Relaxed structures from a DFT study of an interstitial O2 molecule in amorphous In-Ga-Zn oxide (In:Ga:Zn = 3:1:2)

They can include metastable forms and reference structures, such as a clean host or a free molecule. Learned potentials proposed many of the starting structures, and made any amorphous part.

A periodic cell (Ga12In36O98Zn24, net moment 2 μB), relaxed in r2SCAN:
170
Lattice="12.9333 0 0 0 12.9333 0 0 0 12.9333" pbc="T T T"
O 4.052 11.537 0.026
O 4.875 8.48 0.051
O 7.189 6.754 0.246
O 8.024 4.131 0.286
O 7.105 10.616 0.335
Ga 1.122 4.955 0.515
O 7.683 0.725 0.66
Zn 3.344 2.529 0.66
In 6.129 4.809 0.793
O 10.302 2.984 0.94
O 10.747 12.638 0.914
O 4.333 5.665 1.016
O 12.265 5.072 1.076
In 8.923 11.558 1.096
Zn 11.213 6.718 1.201
Ga 12.671 11.738 1.238
O 0.236 0.578 1.257
Zn 8.535 7.781 1.296
O 1.815 6.568 1.35
O 12.145 8.45 1.402
In 1.301 8.694 1.434
Zn 5.964 9.291 1.398
O 2.027 3.715 1.538
O 9.661 9.585 1.565
O 1.647 10.965 1.938
In 3.595 11.825 2.026
O 3.12 1.001 2.108
O 5.614 12.603 2.147
In 10.859 1.394 2.214
In 8.922 4.27 2.244
O 9.589 6.382 2.239
Ga 7.255 1.004 2.527
In 3.169 5.349 2.707
O 7.198 8.44 2.674
Ga 11.13 9.383 2.666
O 8.768 2.146 2.817
O 4.746 10.084 2.796
O 12.149 10.875 2.83
O 6.898 4.907 2.871
In 1.224 1.35 2.978
O 8.07 12.169 2.954
O 12.468 2.483 3.165
In 12.473 4.506 3.342
Zn 4.154 1.932 3.513
O 6.048 2.001 3.486
O 1.586 8.664 3.524
O 4.26 6.868 3.728
O 10.376 4.303 3.797
O 12.131 6.564 3.76
In 6.408 6.808 3.817
In 6.232 11.294 3.755
O 10.697 0.283 3.951
O 4.111 3.903 3.961
O 1.482 5.207 4.084
Zn 8.488 8.908 4.121
In 1.01 10.752 4.106
In 3.674 8.808 4.251
O 10.457 8.862 4.264
In 10.175 6.366 4.387
O 0.642 12.805 4.532
O 2.444 1.872 4.657
Zn 9.356 2.515 4.651
In 6.205 3.684 4.753
O 3.055 10.726 4.85
In 9.094 12.193 4.821
O 8.295 7.088 4.9
In 0.809 7.173 4.924
O 7.739 10.42 5.065
O 8.043 0.905 5.338
In 2.44 3.828 5.425
O 5.524 8.423 5.398
O 5.446 12.295 5.426
O 6.133 5.631 5.637
In 11.815 0.581 5.707
O 8.18 3.779 5.689
Zn 11.213 9.894 5.772
O 0.191 9.884 5.857
Zn 1.849 0.546 5.964
O 2.556 7.626 6.009
O 10.691 2.273 6.053
Ga 4.083 11.38 6.239
In 4.428 6.646 6.279
O 10.574 11.782 6.29
O 0.522 3.848 6.42
O 10.301 5.863 6.528
O 5.551 2.658 6.553
In 8.034 5.719 6.649
In 6.51 0.827 6.687
O 3.547 4.816 6.828
In 6.811 9.275 6.794
O 12.794 6.939 6.885
O 2.813 12.318 7.142
O 10.136 9.241 7.206
O 0.278 0.789 7.319
O 2.962 2.225 7.428
In 9.254 2.78 7.414
In 12.055 4.936 7.447
Zn 10.809 7.505 7.527
O 4.875 10.303 7.546
O 7.599 7.529 7.732
Zn 0.655 10.159 7.654
Zn 1.006 2.56 7.753
Ga 4.449 3.466 7.826
Zn 1.59 7.175 7.813
O 7.601 10.794 8
O 8.046 1.273 8.109
In 9.669 11.075 8.103
O 4.527 7.508 8.214
O 5.296 0.158 8.347
Ga 3.542 0.689 8.3
O 8.447 4.476 8.399
O 11.009 3.402 8.71
O 5.422 4.807 8.734
O 1.69 8.887 8.784
In 3.704 9.274 8.981
O 2.381 5.934 9.095
Zn 0.448 12.855 9.125
O 0.03 11.015 9.218
Ga 4.213 6.055 9.305
O 10.044 6.848 9.294
In 6.015 11.348 9.252
Ga 8.29 7.402 9.425
O 11.455 9.036 9.364
O 12.466 5.725 9.485
O 2.301 0.518 9.645
O 0.983 3.295 9.559
Zn 9.971 4.832 9.59
O 9.958 12.422 9.564
O 4.217 2.679 9.716
Zn 7.013 4.328 9.723
O 10.498 9.606 9.894
In 8.303 0.838 10.072
Ga 1.116 5.092 10.112
Zn 12.04 2.578 10.152
Zn 2.438 2.415 10.41
O 5.196 9.738 10.376
O 7.518 6.079 10.524
O 7.81 8.733 10.595
O 2.7 10.758 10.613
O 7.13 2.631 10.731
O 12.544 0.744 10.77
Zn 11.383 6.776 10.819
In 0.858 9.767 10.805
O 7.195 12.107 10.823
O 4.532 6.625 11
Ga 5.359 2.354 11.166
O 4.994 0.573 11.434
O 9.745 1.481 11.423
O 12.439 8.288 11.385
Zn 7.984 10.415 11.391
In 3.079 12.658 11.443
O 10.376 4.982 11.507
In 6.231 7.718 11.532
In 10.899 12.583 11.495
O 1.781 5.385 11.804
O 12.716 3.229 11.97
Zn 3.864 9.832 12.012
O 9.711 10.908 12.075
O 2.348 1.574 12.182
Zn 8.682 5.848 12.173
Zn 0.43 1.476 12.489
O 2.151 8.758 12.462
O 12.535 10.95 12.472
In 3.267 6.884 12.629
O 10.056 7.409 12.607
In 11.002 9.307 12.556
Zn 8.573 2.317 12.713
Ga 11.284 3.968 12.743
O 5.032 3.118 12.835
In 6.065 12.448 12.873

A periodic cell (Ga12In36O98Zn24, net moment 2 μB), relaxed in HSE06:
170
Lattice="12.9333 0 0 0 12.9333 0 0 0 12.9333" pbc="T T T"
O 4.896 8.494 0.045
O 4.081 11.548 0.041
O 7.176 6.716 0.243
O 8.012 4.114 0.291
O 7.109 10.63 0.339
Ga 1.146 5.012 0.53
Zn 3.325 2.528 0.65
O 7.663 0.721 0.67
In 6.123 4.799 0.796
O 10.297 3.004 0.925
O 10.696 12.697 0.948
O 4.341 5.677 1.001
O 12.283 5.086 1.068
In 8.904 11.569 1.09
O 0.277 0.535 1.234
Zn 11.225 6.732 1.234
Ga 12.436 11.822 1.212
Zn 8.552 7.742 1.292
O 1.842 6.6 1.366
O 12.17 8.45 1.435
Zn 5.978 9.287 1.416
O 2.055 3.761 1.514
In 1.327 8.734 1.48
O 9.707 9.647 1.58
In 3.643 11.814 2.04
O 3.118 0.992 2.117
O 1.811 10.861 2.061
In 10.817 1.455 2.246
In 8.908 4.262 2.239
O 5.626 12.602 2.172
O 9.599 6.343 2.255
Ga 7.237 1 2.533
In 3.191 5.356 2.697
O 7.238 8.404 2.66
Ga 11.163 9.406 2.679
O 8.756 2.147 2.815
O 4.81 10.076 2.843
O 12.209 10.883 2.8
O 6.898 4.906 2.867
In 1.217 1.284 2.981
O 8.071 12.172 2.95
O 12.497 2.479 3.094
In 12.479 4.484 3.32
Zn 4.141 1.944 3.508
O 6.042 2.016 3.482
O 1.58 8.618 3.576
O 4.285 6.873 3.704
O 10.381 4.258 3.778
O 12.124 6.508 3.786
In 6.423 6.803 3.817
In 6.249 11.306 3.786
O 10.715 0.294 3.947
O 4.111 3.912 3.956
O 1.487 5.183 4.059
Zn 8.516 8.893 4.119
In 1.061 10.748 4.114
In 3.687 8.791 4.254
O 10.485 8.881 4.263
In 10.174 6.303 4.384
O 0.648 12.8 4.545
O 2.421 1.884 4.649
Zn 9.323 2.5 4.672
In 6.196 3.684 4.753
In 9.103 12.205 4.79
In 0.828 7.115 4.912
O 8.319 7.063 4.896
O 3.08 10.674 4.9
O 7.757 10.41 5.055
O 8.022 0.878 5.322
In 2.437 3.83 5.407
O 5.536 8.391 5.404
O 5.456 12.29 5.445
O 6.142 5.625 5.629
In 11.816 0.565 5.717
O 8.171 3.776 5.7
Zn 11.241 9.902 5.774
O 0.203 9.988 5.88
Zn 1.853 0.557 5.973
O 2.57 7.57 6.003
O 10.666 2.229 6.066
In 4.438 6.624 6.278
Ga 4.096 11.375 6.256
O 10.552 11.794 6.263
O 0.531 3.867 6.427
O 5.551 2.654 6.547
O 10.306 5.842 6.526
In 8.033 5.713 6.643
In 6.512 0.838 6.684
O 3.558 4.794 6.804
In 6.808 9.257 6.779
O 12.799 6.945 6.86
O 2.829 12.325 7.141
O 10.14 9.262 7.197
O 0.275 0.796 7.32
O 2.965 2.212 7.429
In 9.269 2.798 7.428
In 12.076 4.962 7.442
Zn 10.755 7.504 7.489
O 4.878 10.281 7.543
Zn 1.016 2.57 7.748
O 7.62 7.525 7.722
Zn 0.704 10.194 7.674
Ga 4.443 3.454 7.817
Zn 1.595 7.188 7.8
O 7.574 10.768 7.985
In 9.614 11.096 8.03
O 8.044 1.302 8.098
O 4.544 7.483 8.204
O 5.303 0.144 8.335
Ga 3.553 0.687 8.309
O 8.455 4.49 8.395
O 11.015 3.435 8.701
O 5.396 4.786 8.753
O 1.724 8.897 8.785
In 3.725 9.236 8.966
O 2.384 5.928 9.079
Zn 0.468 12.848 9.133
O 0.045 11.011 9.249
In 6.001 11.335 9.234
Ga 4.208 6.05 9.309
O 10.041 6.881 9.297
O 11.427 9.092 9.323
Ga 8.274 7.401 9.429
O 12.482 5.735 9.465
O 9.9 12.394 9.516
O 0.992 3.304 9.56
Zn 9.984 4.866 9.584
O 2.319 0.504 9.652
O 4.218 2.651 9.706
Zn 7.011 4.321 9.705
O 10.495 9.606 9.874
In 8.255 0.826 10.05
Zn 12.048 2.592 10.138
Ga 1.126 5.099 10.107
Zn 2.438 2.397 10.4
O 5.144 9.779 10.358
O 7.522 6.071 10.521
O 7.754 8.729 10.587
O 7.112 2.623 10.712
O 2.646 10.784 10.691
O 12.507 0.739 10.75
Zn 11.423 6.8 10.786
In 0.845 9.774 10.84
O 7.17 12.096 10.799
O 4.509 6.668 10.989
Ga 5.35 2.353 11.167
O 9.691 1.425 11.407
O 12.398 8.328 11.4
Zn 7.971 10.412 11.396
In 10.859 12.565 11.403
O 4.988 0.58 11.462
O 10.403 5.033 11.513
In 3.081 12.662 11.469
In 6.23 7.684 11.556
O 1.755 5.429 11.802
O 12.678 3.208 11.952
Zn 3.853 9.844 12.025
O 9.704 10.921 12.074
O 2.332 1.568 12.174
Zn 8.68 5.835 12.175
Zn 0.41 1.465 12.475
O 2.147 8.757 12.495
O 12.463 10.97 12.49
In 3.272 6.911 12.642
In 10.99 9.312 12.601
Zn 8.569 2.3 12.712
Ga 11.294 3.995 12.747
O 10.004 7.448 12.687
O 5.017 3.135 12.821
In 6.064 12.447 12.876

A periodic cell (Ga12In36O98Zn24, charge -1, net moment 1 μB), relaxed in r2SCAN:
170
Lattice="12.9333 0 0 0 12.9333 0 0 0 12.9333" pbc="T T T"
O 4.859 8.46 0.038
O 4.051 11.528 0.028
O 7.108 6.693 0.182
O 7.098 10.626 0.35
O 7.986 4.105 0.358
Ga 1.081 4.99 0.539
O 7.667 0.743 0.654
Zn 3.305 2.55 0.677
In 6.1 4.835 0.838
O 10.737 12.633 0.928
O 10.304 2.981 0.97
O 4.291 5.675 1.05
O 12.22 5.11 1.085
In 8.909 11.579 1.127
Zn 11.142 6.744 1.185
Zn 8.446 7.721 1.234
Ga 12.683 11.75 1.245
O 0.21 0.602 1.274
O 1.783 6.595 1.368
O 12.097 8.494 1.356
In 1.275 8.714 1.445
Zn 5.907 9.307 1.38
O 1.981 3.733 1.549
O 9.515 9.686 1.893
O 1.635 10.979 1.936
In 3.575 11.834 2.026
O 3.095 1.015 2.125
O 5.577 12.617 2.142
In 10.853 1.389 2.229
In 8.913 4.272 2.278
O 9.538 6.393 2.28
Ga 7.254 1.046 2.513
O 7.12 8.371 2.573
In 3.151 5.385 2.737
Ga 11.166 9.418 2.666
O 4.736 10.1 2.813
O 8.773 2.159 2.858
O 6.894 4.936 2.921
O 12.173 10.904 2.851
In 1.204 1.381 2.992
O 8.045 12.265 2.96
O 12.443 2.504 3.191
In 12.438 4.527 3.354
Zn 4.147 1.949 3.508
O 6.045 1.999 3.507
O 1.576 8.687 3.54
Zn 8.597 9.019 3.715
O 10.346 4.346 3.847
O 12.131 6.563 3.759
O 4.267 6.892 3.763
In 6.223 11.333 3.753
In 6.42 6.855 3.876
O 10.713 0.276 3.979
O 4.114 3.915 3.95
O 1.477 5.223 4.097
In 0.996 10.749 4.162
In 3.704 8.82 4.302
O 10.555 8.785 4.253
In 10.146 6.462 4.379
O 0.638 12.814 4.543
O 2.432 1.916 4.662
Zn 9.376 2.537 4.686
In 6.198 3.697 4.759
In 9.102 12.203 4.828
In 0.811 7.19 4.928
O 7.847 10.416 4.862
O 3.04 10.724 4.872
O 8.277 7.302 4.96
O 8.094 0.909 5.424
In 2.462 3.87 5.435
O 5.614 8.457 5.45
O 5.462 12.274 5.452
In 11.814 0.558 5.75
O 8.172 3.74 5.732
O 6.17 5.636 5.658
Zn 11.124 9.868 5.78
O 0.107 9.87 5.9
Zn 1.839 0.59 5.95
O 2.577 7.633 6.025
O 10.72 2.281 6.079
In 4.504 6.715 6.346
Ga 4.079 11.369 6.265
O 10.576 11.753 6.345
O 0.55 3.841 6.424
O 5.552 2.645 6.547
O 10.281 5.879 6.49
In 7.435 9.044 6.513
In 6.52 0.814 6.719
In 8.054 5.632 6.689
O 3.602 4.85 6.81
O 12.801 6.913 6.86
O 9.72 9.172 6.958
O 2.828 12.401 7.091
O 0.288 0.816 7.338
In 12.028 4.92 7.369
Zn 10.696 7.564 7.426
O 3 2.267 7.487
In 9.284 2.724 7.471
O 4.696 10.343 7.641
Zn 0.503 10.039 7.738
Zn 1.038 2.578 7.773
Ga 4.479 3.489 7.822
Zn 1.616 7.12 7.811
O 7.585 7.374 7.787
O 7.594 10.723 7.85
O 8.018 1.288 8.172
In 9.651 10.993 8.156
Ga 3.585 0.682 8.28
O 4.467 7.476 8.291
O 5.33 0.143 8.385
O 8.522 4.437 8.451
O 11.046 3.388 8.709
O 5.481 4.818 8.702
O 1.624 8.812 8.846
O 11.678 8.882 8.817
In 3.635 9.248 9.015
O 2.387 5.846 9.093
In 6.026 11.185 9.129
Zn 0.504 12.883 9.132
O 10.075 6.828 9.24
Ga 4.216 5.992 9.34
O 0.078 11.067 9.271
O 12.509 5.635 9.399
Ga 8.322 7.356 9.457
O 10.79 9.593 9.524
O 2.359 0.527 9.646
O 0.992 3.239 9.599
O 9.886 12.369 9.613
Zn 7.048 4.3 9.724
Zn 10.067 4.832 9.66
O 4.244 2.792 9.795
In 8.237 0.778 10.117
Ga 1.133 5.025 10.13
Zn 12.043 2.559 10.16
Zn 11.733 7.159 10.213
Zn 2.486 2.405 10.429
O 5.199 9.618 10.39
O 7.508 6.061 10.518
O 7.847 8.722 10.579
O 2.727 10.76 10.613
O 12.538 0.738 10.782
O 7.14 2.635 10.789
In 0.858 9.824 10.833
O 7.108 12.023 10.77
O 4.529 6.517 11.048
Ga 5.365 2.406 11.234
O 9.708 1.427 11.444
O 12.507 8.3 11.431
Zn 7.971 10.399 11.406
In 3.111 12.664 11.442
O 4.995 0.629 11.501
In 6.193 7.721 11.467
In 10.893 12.556 11.496
O 10.26 4.922 11.566
O 1.735 5.411 11.822
O 12.688 3.242 11.979
Zn 3.871 9.826 12.008
O 9.707 10.856 12.117
O 2.334 1.562 12.2
Zn 8.644 5.82 12.169
In 10.999 9.264 12.446
Zn 0.415 1.491 12.494
O 2.151 8.78 12.486
O 12.525 10.971 12.473
In 3.251 6.892 12.646
Zn 8.566 2.343 12.698
Ga 11.254 3.985 12.755
O 9.877 7.529 12.76
O 5.009 3.143 12.903
In 6.057 12.445 12.881

A periodic cell (Ga12In36O98Zn24, charge -1, net moment 1 μB), relaxed in HSE06:
170
Lattice="12.9333 0 0 0 12.9333 0 0 0 12.9333" pbc="T T T"
O 4.068 11.55 0.044
O 4.856 8.48 0.079
O 7.112 6.654 0.216
O 7.969 4.071 0.398
O 7.094 10.639 0.36
Ga 1.101 5.031 0.551
O 7.648 0.738 0.671
Zn 3.286 2.544 0.671
In 6.093 4.801 0.865
O 10.302 2.984 0.984
O 4.298 5.669 1.018
O 10.684 12.669 0.97
O 12.236 5.1 1.071
In 8.888 11.566 1.13
Zn 11.168 6.739 1.19
Zn 8.472 7.681 1.25
Ga 12.444 11.821 1.221
O 0.231 0.563 1.257
O 1.806 6.623 1.379
O 12.129 8.489 1.352
Zn 5.926 9.305 1.429
O 2.01 3.772 1.525
In 1.308 8.76 1.48
O 9.558 9.706 1.886
In 3.615 11.822 2.045
O 3.088 1.003 2.131
O 1.777 10.891 2.058
O 5.584 12.622 2.166
In 10.817 1.43 2.272
In 8.913 4.261 2.302
O 9.568 6.351 2.277
Ga 7.243 1.038 2.522
O 7.172 8.348 2.585
In 3.189 5.387 2.721
Ga 11.192 9.404 2.666
O 12.221 10.88 2.808
O 8.766 2.151 2.871
O 6.897 4.92 2.934
O 4.802 10.103 2.872
In 1.197 1.309 2.997
O 8.048 12.26 2.954
O 12.472 2.488 3.143
In 12.446 4.496 3.342
Zn 4.134 1.952 3.504
O 6.039 2.008 3.5
O 1.59 8.646 3.568
O 4.326 6.911 3.698
O 12.157 6.514 3.752
Zn 8.62 8.995 3.758
In 6.235 11.368 3.789
O 10.359 4.318 3.855
In 6.452 6.839 3.875
O 10.732 0.256 3.969
O 4.116 3.917 3.951
O 1.507 5.188 4.055
O 10.577 8.768 4.244
In 1.046 10.736 4.154
In 3.733 8.803 4.313
In 10.188 6.427 4.37
O 0.642 12.798 4.549
O 2.419 1.914 4.654
Zn 9.314 2.475 4.725
In 6.18 3.685 4.76
In 9.114 12.194 4.801
In 0.893 7.119 4.876
O 8.318 7.213 4.946
O 7.843 10.418 4.857
O 3.066 10.682 4.915
O 8.048 0.85 5.396
In 2.448 3.859 5.42
O 5.658 8.42 5.476
O 5.468 12.274 5.487
O 8.154 3.711 5.749
O 6.176 5.619 5.659
In 11.819 0.53 5.751
Zn 11.152 9.843 5.792
O 0.114 9.952 5.895
Zn 1.836 0.595 5.956
O 2.687 7.633 5.968
O 10.67 2.196 6.09
Ga 4.083 11.368 6.284
O 10.566 11.764 6.319
O 0.528 3.82 6.392
In 4.537 6.69 6.36
O 5.538 2.643 6.548
O 10.313 5.904 6.507
In 7.36 9.112 6.544
In 6.523 0.835 6.733
In 8.047 5.598 6.656
O 3.593 4.841 6.786
O 0.088 6.828 6.772
O 9.616 9.279 6.868
O 2.841 12.415 7.092
O 0.285 0.818 7.331
In 12.099 5.02 7.345
O 2.989 2.273 7.499
In 9.334 2.755 7.512
Zn 10.154 7.575 7.462
Zn 0.563 10.041 7.723
O 4.701 10.349 7.661
Zn 1.016 2.594 7.766
Ga 4.46 3.493 7.815
Zn 1.726 7.124 7.768
O 7.761 7.397 7.765
O 7.545 10.743 7.888
In 9.594 11.068 8.087
O 8.033 1.327 8.165
Ga 3.58 0.694 8.283
O 4.519 7.464 8.296
O 5.328 0.165 8.391
O 8.541 4.471 8.445
O 11.078 3.435 8.688
O 5.471 4.813 8.695
O 11.602 8.896 8.651
O 1.677 8.816 8.825
In 3.667 9.225 9.023
O 2.421 5.846 9.097
Zn 0.514 12.877 9.125
In 5.984 11.222 9.161
O 10.021 6.866 9.325
O 0.095 11.06 9.259
O 12.515 5.677 9.383
Ga 4.239 5.995 9.361
O 10.787 9.634 9.359
Ga 8.247 7.32 9.537
O 0.996 3.277 9.593
O 9.84 12.379 9.576
O 2.367 0.529 9.653
Zn 7.052 4.271 9.693
Zn 10.121 4.871 9.662
O 4.238 2.807 9.806
In 8.198 0.787 10.107
Zn 12.059 2.578 10.147
Ga 1.138 5.062 10.121
Zn 11.788 7.281 10.056
Zn 2.475 2.409 10.416
O 5.161 9.667 10.406
O 7.44 6.025 10.554
O 7.767 8.699 10.628
O 2.699 10.797 10.664
O 12.505 0.731 10.757
O 7.119 2.624 10.771
In 0.856 9.88 10.842
O 7.101 12.03 10.772
O 4.497 6.581 11.053
Ga 5.353 2.405 11.239
O 12.459 8.405 11.345
Zn 7.951 10.4 11.416
In 10.858 12.541 11.419
O 4.998 0.628 11.509
O 9.661 1.373 11.452
In 3.115 12.682 11.461
O 10.214 4.855 11.579
In 6.172 7.698 11.558
O 1.702 5.457 11.819
O 12.658 3.213 11.966
Zn 3.857 9.844 12.035
O 9.7 10.861 12.112
O 2.32 1.562 12.189
Zn 8.62 5.759 12.189
Zn 0.399 1.47 12.479
O 2.139 8.789 12.504
In 10.989 9.264 12.479
O 12.453 11 12.479
Zn 8.575 2.321 12.724
In 3.236 6.916 12.663
Ga 11.258 3.977 12.764
O 9.891 7.529 12.777
O 5.006 3.134 12.908
In 6.053 12.453 12.895

A periodic cell (Ga12In36O98Zn24, charge -2), relaxed in r2SCAN:
170
Lattice="12.9333 0 0 0 12.9333 0 0 0 12.9333" pbc="T T T"
O 4.047 11.556 0.039
O 4.847 8.485 0.068
O 7.109 6.693 0.231
O 7.979 4.1 0.399
O 7.084 10.65 0.365
Ga 1.073 5.003 0.544
O 7.664 0.764 0.67
Zn 3.297 2.567 0.689
In 6.098 4.834 0.868
O 10.731 12.632 0.947
O 10.311 2.98 1.003
O 4.279 5.67 1.035
O 12.213 5.12 1.086
In 8.907 11.579 1.134
Zn 11.141 6.759 1.152
Ga 12.634 11.76 1.231
O 0.202 0.605 1.278
Zn 8.46 7.75 1.254
O 12.078 8.515 1.299
O 1.772 6.612 1.372
In 1.254 8.741 1.438
Zn 5.912 9.322 1.406
O 1.975 3.75 1.555
O 9.47 9.688 1.91
O 1.627 10.991 1.94
In 3.564 11.841 2.039
O 3.088 1.027 2.132
O 5.565 12.643 2.152
In 10.849 1.388 2.254
In 8.927 4.286 2.304
O 9.555 6.398 2.273
Ga 7.263 1.064 2.527
O 7.122 8.383 2.594
Ga 11.14 9.413 2.623
In 3.162 5.402 2.739
O 4.743 10.124 2.828
O 12.162 10.89 2.833
O 8.777 2.174 2.885
O 6.896 4.933 2.943
In 1.197 1.374 3.002
O 8.052 12.285 2.969
O 12.446 2.512 3.196
In 12.448 4.537 3.365
Zn 4.147 1.957 3.515
O 6.047 2.009 3.521
O 1.593 8.701 3.523
O 12.161 6.578 3.745
O 4.298 6.923 3.718
Zn 8.585 9.02 3.767
In 6.219 11.375 3.759
O 10.36 4.366 3.876
In 6.434 6.856 3.881
O 10.71 0.266 3.995
O 4.116 3.924 3.957
O 1.499 5.231 4.093
O 10.55 8.781 4.225
In 0.978 10.742 4.169
In 3.718 8.838 4.309
In 10.181 6.489 4.38
O 0.628 12.812 4.549
O 2.435 1.917 4.667
Zn 9.355 2.522 4.717
In 6.2 3.708 4.773
In 0.859 7.209 4.909
O 7.809 10.44 4.867
O 3.038 10.755 4.863
In 9.101 12.193 4.859
O 8.291 7.257 4.952
O 8.082 0.902 5.432
In 2.455 3.875 5.442
O 5.634 8.469 5.467
O 5.457 12.304 5.466
O 8.177 3.758 5.748
O 6.173 5.645 5.674
In 11.804 0.545 5.776
Zn 11.108 9.853 5.777
O 0.088 9.826 5.878
Zn 1.825 0.595 5.952
O 2.665 7.697 5.981
O 10.7 2.26 6.094
Ga 4.071 11.391 6.264
O 0.525 3.805 6.39
In 4.536 6.739 6.371
O 10.584 11.751 6.368
O 10.318 5.958 6.518
O 5.538 2.662 6.554
In 7.373 9.128 6.571
In 6.523 0.838 6.742
In 8.066 5.665 6.688
O 3.595 4.882 6.803
O 0.078 6.822 6.812
O 9.584 9.244 6.844
O 2.847 12.444 7.094
O 0.294 0.832 7.34
In 12.076 4.99 7.352
O 2.994 2.313 7.506
In 9.308 2.769 7.504
Zn 10.414 7.644 7.505
O 4.711 10.367 7.637
Zn 1.018 2.601 7.783
Ga 4.474 3.528 7.825
Zn 1.727 7.123 7.796
O 7.616 7.414 7.809
Zn 0.348 9.916 7.784
O 7.589 10.788 7.908
O 7.991 1.374 8.196
In 9.688 10.947 8.218
Ga 3.586 0.725 8.283
O 4.459 7.496 8.316
O 5.329 0.186 8.411
O 8.54 4.486 8.459
O 11.668 8.826 8.566
O 11.068 3.413 8.707
O 5.492 4.848 8.697
O 1.645 8.796 8.863
In 3.63 9.29 9.018
O 2.411 5.829 9.11
Zn 0.523 12.894 9.123
In 6.009 11.234 9.164
O 10.022 6.819 9.321
O 0.103 11.095 9.264
O 12.491 5.655 9.398
Ga 4.231 6.007 9.369
Ga 8.289 7.367 9.519
O 10.712 9.551 9.474
O 0.985 3.268 9.607
O 9.884 12.429 9.592
O 2.366 0.568 9.653
Zn 7.066 4.311 9.72
Zn 10.134 4.872 9.679
O 4.242 2.848 9.822
Zn 11.814 7.346 9.956
In 8.244 0.806 10.123
Ga 1.116 5.059 10.136
Zn 12.044 2.573 10.164
Zn 2.482 2.445 10.439
O 5.181 9.664 10.404
O 7.453 6.069 10.558
O 7.798 8.729 10.637
O 2.728 10.799 10.624
O 12.544 0.758 10.782
O 7.14 2.66 10.806
In 0.853 9.873 10.813
O 7.107 12.061 10.802
O 4.516 6.538 11.075
Ga 5.366 2.431 11.248
O 12.549 8.304 11.367
Zn 7.948 10.421 11.418
O 4.99 0.654 11.506
O 9.711 1.425 11.472
In 6.179 7.718 11.529
In 10.9 12.546 11.461
In 3.104 12.695 11.452
O 10.19 4.84 11.594
O 1.727 5.426 11.829
O 12.687 3.255 11.99
Zn 3.866 9.852 12.02
O 9.698 10.86 12.11
O 2.326 1.589 12.208
Zn 8.632 5.819 12.187
In 10.984 9.238 12.297
O 12.503 10.998 12.447
Zn 0.405 1.498 12.5
O 2.153 8.807 12.493
Zn 8.577 2.36 12.712
In 3.229 6.915 12.66
O 9.858 7.536 12.747
Ga 11.248 3.978 12.773
O 5.013 3.141 12.931
In 6.051 12.476 12.896
